Relaxed surfaces of CsRbZrTe3 (P21/c)

Miller indices refer to the conventional cell with roughly a = 13.8 Å, b = 10.0 Å, c = 7.7 Å, beta = 97.0°. A slab's termination, or an adsorbate's site, needn't be the most stable one. Unless it was free, the lattice is the bulk crystal's, which may come from another functional.

A (201) slab (12 Cs, 12 Rb, 36 Te and 12 Zr atoms), relaxed in r2SCAN with the first 28 atoms held:
72
Lattice="9.973 0 0 0 20.9727 0 0 0 31.2432" pbc="T T F"
Cs 9.116 6.338 12.766
Rb 4.203 17.114 12.843
Rb 5.77 0.375 13.295
Cs 0.857 11.151 13.372
Te 1.022 15.273 14.007
Te 7.696 18.248 14.083
Zr 8.307 15.411 14.197
Te 2.421 7.728 14.27
Te 7.408 12.676 14.421
Zr 3.321 4.993 14.494
Te 2.71 2.156 14.608
Te 6.008 5.131 14.684
Cs 5.843 9.253 15.319
Rb 0.784 20.029 15.396
Rb 9.189 3.29 15.847
Cs 4.13 14.066 15.924
Te 7.263 0.19 16.636
Te 3.965 18.188 16.559
Zr 6.652 18.326 16.75
Te 2.565 10.642 16.822
Zr 1.666 7.908 17.046
Te 7.552 15.591 16.973
Te 2.277 5.071 17.16
Te 8.951 8.045 17.237
Rb 4.203 1.971 17.948
Cs 9.116 12.167 17.871
Rb 5.77 6.205 18.4
Cs 0.857 16.981 18.477
Cs 0.641 5.52 8.445
Rb 5.122 15.32 8.688
Te 7.173 7.097 8.755
Te 7.495 12.143 8.883
Te 2.224 17.556 8.979
Te 2.176 1.557 9.062
Zr 8.259 9.491 9.525
Te 0.943 9.222 9.633
Zr 3.212 20.001 9.726
Cs 5.85 3.162 9.772
Te 5.9 20.04 9.789
Rb 0.746 14.233 10.224
Rb 9.195 18.988 10.748
Cs 4.239 8.344 10.878
Te 7.429 15.343 11.44
Te 2.693 4.724 11.629
Zr 6.656 12.574 11.635
Te 3.973 12.751 11.562
Zr 1.687 2.065 11.911
Te 8.974 2.272 12.144
Te 7.483 9.778 12.149
Te 2.367 20.192 12.335
Te 7.606 3.127 18.908
Te 0.999 0.073 19.1
Te 2.49 13.541 19.094
Zr 8.286 0.281 19.333
Zr 3.317 10.744 19.608
Te 7.28 18.595 19.614
Te 6 10.568 19.682
Te 2.544 7.975 19.803
Cs 5.733 14.975 20.365
Rb 0.778 4.33 20.495
Rb 9.227 9.086 21.02
Te 4.073 3.279 21.454
Zr 6.761 3.318 21.517
Cs 4.123 20.157 21.472
Te 9.029 14.097 21.611
Zr 1.714 13.827 21.718
Te 7.797 0.789 22.181
Te 7.749 5.763 22.265
Te 2.478 11.176 22.36
Te 2.8 16.221 22.488
Rb 4.851 7.998 22.555
Cs 9.332 17.799 22.798
